Relaxed crystal structures

ScIrS3 (Pnma), relaxed in r2SCAN:
{"group": "Pnma", "cell": {"a": 6.431, "b": 8.87, "c": 6.082}, "sites": [["Sc", "4c", 0.1181, 0.25, 0.4454], ["Ir", "4a", 0, 0, 0], ["S", "4c", 0.4532, 0.25, 0.6559], ["S", "8d", 0.1826, 0.5715, 0.6748]]}

YIrS3 (Pnma), relaxed in r2SCAN:
{"group": "Pnma", "cell": {"a": 6.818, "b": 8.92, "c": 6.086}, "sites": [["Y", "4c", 0.1104, 0.25, 0.4439], ["Ir", "4a", 0, 0, 0], ["S", "4c", 0.4593, 0.25, 0.6408], ["S", "8d", 0.1846, 0.5551, 0.6666]]}

Y2ScIrS6 (P21/c), relaxed in r2SCAN:
{"group": "P2_1/n", "cell": {"a": 6.299, "b": 6.863, "c": 9.211, "beta": 92.71}, "sites": [["Y", "4e", 0.4568, 0.1037, 0.2566], ["Ir", "2a", 0, 0, 0], ["Sc", "2d", 0, 0, 0.5], ["S", "4e", 0.6377, 0.4622, 0.2627], ["S", "4e", 0.6678, 0.1937, 0.5602], ["S", "4e", 0.6823, 0.1801, 0.9367]]}

Li3Sc3Mo4S14 (P1), relaxed in r2SCAN:
{"group": "P1", "cell": {"a": 6.405, "b": 6.404, "c": 13.28, "alpha": 87.94, "beta": 87.65, "gamma": 119.99}, "sites": [["Sc", "1a", 0, 0, 0], ["Sc", "1a", 0.3322, 0.6659, 0], ["Sc", "1a", 0.666, 0.3281, 0.0001], ["S", "1a", 0.3115, -0.02, 0.1151], ["S", "1a", -0.0167, 0.3158, 0.1151], ["S", "1a", 0.647, 0.6441, 0.1149], ["S", "1a", 0.6832, 0.0119, 0.8947], ["S", "1a", 0.014, 0.681, 0.8949], ["S", "1a", 0.3525, 0.3502, 0.8948], ["Li", "1a", 0.3024, 0.302, 0.1909], ["Li", "1a", -0.0329, 0.635, 0.1914], ["Li", "1a", 0.6959, 0.6923, 0.8178], ["Mo", "1a", 0.4213, 0.5739, 0.5082], ["Mo", "1a", -0.0768, 0.5738, 0.5089], ["Mo", "1a", 0.4221, 0.0738, 0.5081], ["Mo", "1a", -0.078, 0.076, 0.5082], ["S", "1a", 0.2741, 0.2591, 0.3914], ["S", "1a", 0.7739, 0.2599, 0.3914], ["S", "1a", 0.2744, 0.7583, 0.3913], ["S", "1a", 0.7755, 0.7596, 0.392], ["S", "1a", 0.2358, 0.2221, 0.6251], ["S", "1a", 0.7357, 0.2228, 0.6258], ["S", "1a", 0.2376, 0.7227, 0.6258], ["S", "1a", 0.7366, 0.7234, 0.6245]]}

ScMo2SiS7 (P312), relaxed in r2SCAN:
{"group": "P312", "cell": {"a": 6.322, "c": 13.615}, "sites": [["Sc", "1c", "1/3", "2/3", 0], ["Sc", "1e", "2/3", "1/3", 0], ["Si", "2g", 0, 0, 0.0815], ["S", "6l", 0.3319, 0, 0.1164], ["Mo", "1d", "1/3", "2/3", 0.5], ["Mo", "3k", 0.8332, 0.1668, 0.5], ["S", "2g", 0, 0, 0.3853], ["S", "6l", 0.5003, 0, 0.3855]]}

Li3Sc7Ge4Mo12S42 (P1), relaxed in r2SCAN:
{"group": "P1", "cell": {"a": 11.03, "b": 11.019, "c": 13.634, "alpha": 86.93, "beta": 95.9, "gamma": 120.02}, "sites": [["Sc", "1a", 0, 0, 0.003], ["Sc", "1a", 0.3303, 0.3353, -0.0126], ["Sc", "1a", 0.6673, 0.0008, -0.0143], ["Sc", "1a", 0.0024, 0.6742, -0.0063], ["Sc", "1a", 0.3295, 0.0008, -0.0145], ["Sc", "1a", 0.6695, 0.674, -0.0072], ["Sc", "1a", 0.0014, 0.3354, -0.0128], ["Ge", "1a", 0.3445, 0.6702, 0.0759], ["Ge", "1a", 0.3227, 0.6703, 0.9047], ["Ge", "1a", 0.6816, 0.343, 0.0777], ["Ge", "1a", 0.6566, 0.3375, 0.9059], ["Li", "1a", 0.9129, 0.1032, 0.1969], ["Li", "1a", 0.2416, 0.1082, 0.1939], ["Li", "1a", -0.0262, 0.0013, 0.7899], ["S", "1a", 0.1328, 0.8922, 0.1001], ["S", "1a", 0.1264, 0.2279, 0.1039], ["S", "1a", 0.7836, 0.891, 0.0998], ["S", "1a", 0.8798, 0.1138, 0.8881], ["S", "1a", 0.8775, 0.7826, 0.8911], ["S", "1a", 0.2051, 0.114, 0.8882], ["S", "1a", 0.4618, 0.5539, 0.1087], ["S", "1a", 0.4633, 0.9001, 0.107], ["S", "1a", 0.1196, 0.5534, 0.1095], ["S", "1a", 0.2022, 0.7826, 0.8683], ["S", "1a", 0.2039, 0.4414, 0.8685], ["S", "1a", 0.5462, 0.7828, 0.8681], ["S", "1a", 0.7966, 0.2226, 0.1076], ["S", "1a", 0.7982, 0.5676, 0.1168], ["S", "1a", 0.4536, 0.2219, 0.1076], ["S", "1a", 0.5388, 0.4527, 0.8736], ["S", "1a", 0.5386, 0.1107, 0.8696], ["S", "1a", 0.8815, 0.4532, 0.8738], ["Mo", "1a", -0.0668, 0.1663, 0.4911], ["Mo", "1a", -0.0672, 0.6646, 0.4906], ["Mo", "1a", 0.4347, 0.1647, 0.4915], ["Mo", "1a", 0.4332, 0.6648, 0.4909], ["Mo", "1a", 0.101, -0.0025, 0.4905], ["Mo", "1a", 0.1001, 0.4985, 0.4908], ["Mo", "1a", 0.5999, -0.0024, 0.491], ["Mo", "1a", 0.5996, 0.498, 0.4911], ["Mo", "1a", 0.2665, 0.3317, 0.4904], ["Mo", "1a", 0.2665, 0.8314, 0.491], ["Mo", "1a", 0.7671, 0.332, 0.4915], ["Mo", "1a", 0.7651, 0.8298, 0.4902], ["S", "1a", -0.0808, -0.0009, 0.3769], ["S", "1a", -0.081, 0.4984, 0.3763], ["S", "1a", 0.4192, -0.0018, 0.3764], ["S", "1a", 0.4188, 0.4986, 0.3764], ["S", "1a", 0.0854, 0.3325, 0.3759], ["S", "1a", 0.0854, 0.831, 0.376], ["S", "1a", 0.5866, 0.3323, 0.3769], ["S", "1a", 0.585, 0.8313, 0.3758], ["S", "1a", 0.2539, 0.1649, 0.3768], ["S", "1a", 0.2525, 0.6656, 0.3764], ["S", "1a", 0.7516, 0.1654, 0.3769], ["S", "1a", 0.7512, 0.6641, 0.3758], ["S", "1a", -0.0527, -0.0026, 0.6039], ["S", "1a", -0.0515, 0.4985, 0.6056], ["S", "1a", 0.4478, -0.0031, 0.6058], ["S", "1a", 0.4468, 0.4975, 0.6055], ["S", "1a", 0.1146, 0.3315, 0.6053], ["S", "1a", 0.1139, 0.8307, 0.6053], ["S", "1a", 0.6148, 0.3314, 0.6062], ["S", "1a", 0.6145, 0.8305, 0.6053], ["S", "1a", 0.2816, 0.1645, 0.6051], ["S", "1a", 0.2811, 0.6645, 0.6057], ["S", "1a", 0.7807, 0.1645, 0.606], ["S", "1a", 0.7805, 0.6639, 0.6055]]}

LiZnSc7Ge4Mo12S42 (P3), relaxed in r2SCAN:
{"group": "P3", "cell": {"a": 11.013, "c": 13.458}, "sites": [["Sc", "1a", 0, 0, 0.995], ["Sc", "3d", 0.332, 0.3303, 0.0024], ["Sc", "3d", 0.3321, 0.0018, 0.0022], ["Ge", "1b", "1/3", "2/3", 0.0889], ["Ge", "1b", "1/3", "2/3", 0.9169], ["Ge", "1c", "2/3", "1/3", 0.0882], ["Ge", "1c", "2/3", "1/3", 0.9159], ["Zn", "1a", 0, 0, 0.1996], ["Li", "1a", 0, 0, 0.7874], ["S", "3d", 0.1091, 0.2184, 0.1143], ["S", "3d", 0.2229, 0.1115, 0.8945], ["S", "3d", 0.4481, 0.552, 0.1215], ["S", "3d", 0.2184, 0.7816, 0.8827], ["S", "3d", 0.781, 0.2191, 0.1235], ["S", "3d", 0.5519, 0.448, 0.8833], ["Mo", "3d", 0.0002, 0.1695, 0.4916], ["Mo", "3d", 0, 0.667, 0.4934], ["Mo", "3d", 0.5002, 0.1667, 0.4939], ["Mo", "3d", 0.4996, 0.6661, 0.4936], ["S", "1a", 0, 0, 0.3764], ["S", "1b", "1/3", "2/3", 0.378], ["S", "1c", "2/3", "1/3", 0.3783], ["S", "3d", 0.5006, 0.0006, 0.3782], ["S", "3d", 0.1681, 0.336, 0.3772], ["S", "3d", 0.335, 0.1675, 0.3776], ["S", "1a", 0, 0, 0.6042], ["S", "1b", "1/3", "2/3", 0.6094], ["S", "1c", "2/3", "1/3", 0.6097], ["S", "3d", 0.5005, -0.0002, 0.6093], ["S", "3d", 0.166, 0.3332, 0.6086], ["S", "3d", 0.3331, 0.166, 0.6088]]}

Cu3Sc7Ge4W12S42 (P1), relaxed in r2SCAN:
{"group": "P1", "cell": {"a": 11.022, "b": 11.015, "c": 13.111, "alpha": 88.31, "beta": 94, "gamma": 120.06}, "sites": [["Sc", "1a", 0, 0, 0.003], ["Sc", "1a", 0.3295, 0.3328, -0.0076], ["Sc", "1a", 0.6682, 0.0021, -0.009], ["Sc", "1a", 0.002, 0.6745, -0.0039], ["Sc", "1a", 0.3297, 0.0009, -0.0094], ["Sc", "1a", 0.6694, 0.6719, -0.0067], ["Sc", "1a", -0.0019, 0.3342, -0.0082], ["Ge", "1a", 0.3409, 0.6705, 0.0832], ["Ge", "1a", 0.3251, 0.6682, 0.9062], ["Ge", "1a", 0.6809, 0.3412, 0.0849], ["Ge", "1a", 0.6567, 0.3343, 0.907], ["Cu", "1a", 0.9582, 0.0433, 0.2095], ["Cu", "1a", 0.2313, 0.1121, 0.1935], ["Cu", "1a", -0.0191, -0.0002, 0.7922], ["S", "1a", 0.1283, 0.895, 0.1102], ["S", "1a", 0.12, 0.2271, 0.1162], ["S", "1a", 0.7791, 0.8881, 0.1069], ["S", "1a", 0.8834, 0.1115, 0.8854], ["S", "1a", 0.8822, 0.7831, 0.8856], ["S", "1a", 0.2067, 0.111, 0.8849], ["S", "1a", 0.4575, 0.5543, 0.114], ["S", "1a", 0.4593, 0.9008, 0.1149], ["S", "1a", 0.1142, 0.5545, 0.1166], ["S", "1a", 0.2067, 0.7809, 0.8693], ["S", "1a", 0.2067, 0.4381, 0.8711], ["S", "1a", 0.5506, 0.7816, 0.8695], ["S", "1a", 0.7938, 0.2225, 0.1176], ["S", "1a", 0.7942, 0.5687, 0.121], ["S", "1a", 0.4473, 0.2214, 0.1148], ["S", "1a", 0.5402, 0.4487, 0.8728], ["S", "1a", 0.5418, 0.1069, 0.8702], ["S", "1a", 0.8838, 0.4506, 0.8748], ["W", "1a", -0.0468, 0.165, 0.497], ["W", "1a", -0.0476, 0.6627, 0.4953], ["W", "1a", 0.4536, 0.1626, 0.4937], ["W", "1a", 0.4534, 0.6632, 0.4946], ["W", "1a", 0.1207, -0.0043, 0.4954], ["W", "1a", 0.12, 0.4966, 0.4951], ["W", "1a", 0.6196, -0.0041, 0.4954], ["W", "1a", 0.6193, 0.4964, 0.4947], ["W", "1a", 0.2856, 0.3291, 0.4931], ["W", "1a", 0.286, 0.8296, 0.4948], ["W", "1a", 0.7868, 0.3299, 0.4957], ["W", "1a", 0.7855, 0.8289, 0.4955], ["S", "1a", -0.0559, -0.002, 0.3776], ["S", "1a", -0.0574, 0.4952, 0.3759], ["S", "1a", 0.443, -0.0053, 0.3752], ["S", "1a", 0.4426, 0.4953, 0.3753], ["S", "1a", 0.1077, 0.329, 0.3757], ["S", "1a", 0.1083, 0.8273, 0.3761], ["S", "1a", 0.6109, 0.3295, 0.3757], ["S", "1a", 0.6097, 0.8289, 0.3755], ["S", "1a", 0.275, 0.1588, 0.3728], ["S", "1a", 0.2763, 0.6623, 0.3757], ["S", "1a", 0.7759, 0.1619, 0.3774], ["S", "1a", 0.7757, 0.6624, 0.3759], ["S", "1a", -0.0358, -0.0024, 0.6169], ["S", "1a", -0.0356, 0.4979, 0.6145], ["S", "1a", 0.4628, -0.003, 0.6138], ["S", "1a", 0.4619, 0.4965, 0.6132], ["S", "1a", 0.1318, 0.3316, 0.6142], ["S", "1a", 0.1299, 0.8304, 0.6144], ["S", "1a", 0.6295, 0.3305, 0.614], ["S", "1a", 0.6302, 0.8303, 0.6142], ["S", "1a", 0.2982, 0.1647, 0.6126], ["S", "1a", 0.2974, 0.6645, 0.6142], ["S", "1a", 0.7957, 0.1643, 0.6157], ["S", "1a", 0.7957, 0.663, 0.6147]]}

ScSbS3 (Pna21), relaxed in r2SCANh:
{"group": "Pna2_1", "cell": {"a": 7.209, "b": 6.51, "c": 9.688}, "sites": [["Sc", "4a", -0.0039, -0.0001, 0], ["Sb", "4a", 0.0741, 0.5151, 0.3084], ["S", "4a", 0.458, 0.6279, 0.2512], ["S", "4a", 0.1683, 0.6536, 0.5394], ["S", "4a", 0.1907, 0.6782, 0.9344]]}

ScSbS3 (R3c), relaxed in r2SCANh:
{"group": "R3c", "cell": {"a": 6.872, "c": 18.159}, "sites": [["Sc", "6a", 0, 0, 0], ["Sb", "6a", 0, 0, 0.3183], ["S", "18b", 0.0817, 0.3526, 0.0706]]}

Sc4Sb4SeS11 (P1), relaxed in r2SCANh:
{"group": "P1", "cell": {"a": 7.244, "b": 6.539, "c": 9.68, "alpha": 90.12, "beta": 90.08, "gamma": 90.27}, "sites": [["Sc", "1a", 0.996, 0, 0], ["Sc", "1a", 0.003, 0.0075, 0.4992], ["Sc", "1a", 0.4974, 0.4983, 0], ["Sc", "1a", 0.515, 0.4944, 0.4992], ["Sb", "1a", 0.0793, 0.5187, 0.3029], ["Sb", "1a", 0.9284, 0.4826, 0.8115], ["Sb", "1a", 0.5735, 0.9839, 0.3101], ["Sb", "1a", 0.4279, 0.0141, 0.81], ["S", "1a", 0.4577, 0.626, 0.2523], ["S", "1a", 0.5446, 0.3684, 0.7522], ["S", "1a", 0.963, 0.8713, 0.2511], ["S", "1a", 0.0431, 0.1293, 0.752], ["Se", "1a", 0.1707, 0.6507, 0.5517], ["S", "1a", 0.8308, 0.343, 0.0426], ["S", "1a", 0.6727, 0.8446, 0.5394], ["S", "1a", 0.3317, 0.1537, 0.04], ["S", "1a", 0.1913, 0.6764, 0.9377], ["S", "1a", 0.8113, 0.3199, 0.4293], ["S", "1a", 0.6903, 0.8215, 0.9361], ["S", "1a", 0.314, 0.176, 0.4343]]}

Sc7Sb9S24 (P1), relaxed in r2SCANh:
{"group": "P1", "cell": {"a": 9.759, "b": 9.771, "c": 9.732, "alpha": 90.29, "beta": 90.49, "gamma": 95.95}, "sites": [["Sb", "1a", 0.002, 0.006, 0.008], ["Sc", "1a", 0.5046, 0.5057, 0.0157], ["Sc", "1a", -0.0002, 0.9958, 0.5158], ["Sc", "1a", 0.5029, 0.4964, 0.5115], ["Sc", "1a", 0.5024, 0.0055, 0.0104], ["Sc", "1a", 1.0014, 0.507, 0.0114], ["Sc", "1a", 0.5017, 0.999, 0.5114], ["Sc", "1a", 0.0028, 0.4964, 0.5118], ["Sb", "1a", 0.2944, 0.2213, 0.3211], ["Sb", "1a", 0.7898, 0.7201, 0.3294], ["Sb", "1a", 0.7045, 0.7783, 0.8163], ["Sb", "1a", 0.2146, 0.2931, 0.8213], ["Sb", "1a", 0.7779, 0.2024, 0.3266], ["Sb", "1a", 0.2768, 0.7048, 0.3241], ["Sb", "1a", 0.2296, 0.7934, 0.8185], ["Sb", "1a", 0.7235, 0.3023, 0.8183], ["S", "1a", 0.5414, 0.0837, 0.2642], ["S", "1a", 0.0422, 0.5872, 0.2647], ["S", "1a", 0.4615, 0.918, 0.7619], ["S", "1a", 0.9616, 0.4164, 0.763], ["S", "1a", 0.8999, 0.955, 0.2762], ["S", "1a", 0.4161, 0.4559, 0.2638], ["S", "1a", 0.0975, 0.0497, 0.7623], ["S", "1a", 0.5825, 0.5449, 0.7643], ["S", "1a", 0.4121, 0.2428, 0.5509], ["S", "1a", 0.9133, 0.7405, 0.5564], ["S", "1a", 0.5957, 0.7613, 0.0487], ["S", "1a", 0.1027, 0.2738, 0.0511], ["S", "1a", 0.7559, 0.0905, 0.5568], ["S", "1a", 0.2582, 0.5866, 0.5521], ["S", "1a", 0.257, 0.9029, 0.0512], ["S", "1a", 0.7479, 0.4169, 0.05], ["S", "1a", 0.441, 0.2484, 0.9454], ["S", "1a", 0.9379, 0.7403, 0.9335], ["S", "1a", 0.565, 0.7558, 0.4524], ["S", "1a", 0.065, 0.2546, 0.4462], ["S", "1a", 0.7562, 0.0732, 0.9384], ["S", "1a", 0.2623, 0.5674, 0.9464], ["S", "1a", 0.2417, 0.9335, 0.4477], ["S", "1a", 0.7438, 0.4325, 0.4524]]}

Sc15Sb17S48 (P1), relaxed in r2SCAN:
{"group": "P1", "cell": {"a": 14.447, "b": 13.084, "c": 13.734, "alpha": 61.77, "beta": 58.35, "gamma": 90.05}, "sites": [["Sb", "1a", 0, 0.003, 0.996], ["Sc", "1a", 0.4999, 0.0016, 0.0001], ["Sc", "1a", 0.9995, 0.502, 0.0013], ["Sc", "1a", 0.5001, 0.5015, 0.0006], ["Sc", "1a", 0.7522, 0.7478, 0.5021], ["Sc", "1a", 0.2542, 0.7516, 0.4976], ["Sc", "1a", 0.7536, 0.2488, 0.4999], ["Sc", "1a", 0.2526, 0.2498, 0.5], ["Sc", "1a", 0.2506, 0.2524, -0.0015], ["Sc", "1a", 0.7483, 0.2531, -0.0017], ["Sc", "1a", 0.2512, 0.751, -0.0009], ["Sc", "1a", 0.7503, 0.7519, -0.0019], ["Sc", "1a", 0.0041, 0.0005, 0.4981], ["Sc", "1a", 0.5035, -0.0007, 0.4996], ["Sc", "1a", 0.0042, 0.5015, 0.4985], ["Sc", "1a", 0.5025, 0.501, 0.4994], ["Sb", "1a", 0.8854, 0.1036, 0.3075], ["Sb", "1a", 0.385, 0.1038, 0.3084], ["Sb", "1a", 0.8803, 0.5963, 0.314], ["Sb", "1a", 0.3852, 0.6034, 0.3074], ["Sb", "1a", 0.0629, 0.8387, 0.8016], ["Sb", "1a", 0.5599, 0.8396, 0.8083], ["Sb", "1a", 0.058, 0.3487, 0.8064], ["Sb", "1a", 0.5589, 0.3407, 0.8082], ["Sb", "1a", 0.1345, 0.3379, 0.3093], ["Sb", "1a", 0.6339, 0.3378, 0.309], ["Sb", "1a", 0.1349, 0.8378, 0.3079], ["Sb", "1a", 0.634, 0.8362, 0.3106], ["Sb", "1a", 0.8098, 0.6047, 0.8066], ["Sb", "1a", 0.311, 0.6032, 0.8083], ["Sb", "1a", 0.807, 0.1094, 0.8037], ["Sb", "1a", 0.3148, 0.1057, 0.8062], ["S", "1a", 0.1045, 0.1884, 0.2502], ["S", "1a", 0.604, 0.188, 0.2511], ["S", "1a", 0.1043, 0.6892, 0.2497], ["S", "1a", 0.605, 0.6873, 0.2502], ["S", "1a", 0.8973, 0.812, 0.7491], ["S", "1a", 0.4, 0.8104, 0.7498], ["S", "1a", 0.8969, 0.3145, 0.7495], ["S", "1a", 0.3987, 0.3146, 0.7493], ["S", "1a", 0.3551, 0.3119, 0.2507], ["S", "1a", 0.8554, 0.3115, 0.2507], ["S", "1a", 0.3555, 0.8111, 0.2495], ["S", "1a", 0.8428, 0.7973, 0.2611], ["S", "1a", 0.6471, 0.688, 0.7515], ["S", "1a", 0.1469, 0.6868, 0.7501], ["S", "1a", 0.6452, 0.1893, 0.7503], ["S", "1a", 0.153, 0.1996, 0.7461], ["S", "1a", 0.8156, 0.0569, 0.5395], ["S", "1a", 0.3156, 0.0579, 0.5399], ["S", "1a", 0.815, 0.5552, 0.5427], ["S", "1a", 0.3159, 0.5588, 0.5386], ["S", "1a", 0.3985, 0.1551, 0.0389], ["S", "1a", 0.8959, 0.1652, 0.039], ["S", "1a", 0.3985, 0.6543, 0.0398], ["S", "1a", 0.8999, 0.6573, 0.0368], ["S", "1a", 0.0658, 0.1525, 0.5395], ["S", "1a", 0.566, 0.1523, 0.5394], ["S", "1a", 0.0657, 0.6532, 0.5397], ["S", "1a", 0.5613, 0.6518, 0.5435], ["S", "1a", 0.1576, 0.0571, 0.0405], ["S", "1a", 0.6476, 0.0607, 0.0377], ["S", "1a", 0.1483, 0.5589, 0.0395], ["S", "1a", 0.6487, 0.5591, 0.0389], ["S", "1a", 0.6316, 0.8756, 0.9326], ["S", "1a", 0.1424, 0.8765, 0.9191], ["S", "1a", 0.6298, 0.3752, 0.934], ["S", "1a", 0.1307, 0.3755, 0.9334], ["S", "1a", 0.1885, 0.9436, 0.4342], ["S", "1a", 0.689, 0.9427, 0.4326], ["S", "1a", 0.1884, 0.4435, 0.4334], ["S", "1a", 0.6859, 0.4403, 0.4374], ["S", "1a", 0.8808, 0.949, 0.9232], ["S", "1a", 0.384, 0.9439, 0.9314], ["S", "1a", 0.8795, 0.4453, 0.935], ["S", "1a", 0.381, 0.4447, 0.9343], ["S", "1a", 0.9386, 0.8732, 0.4317], ["S", "1a", 0.4375, 0.874, 0.4336], ["S", "1a", 0.9374, 0.3694, 0.4379], ["S", "1a", 0.4379, 0.372, 0.4349]]}
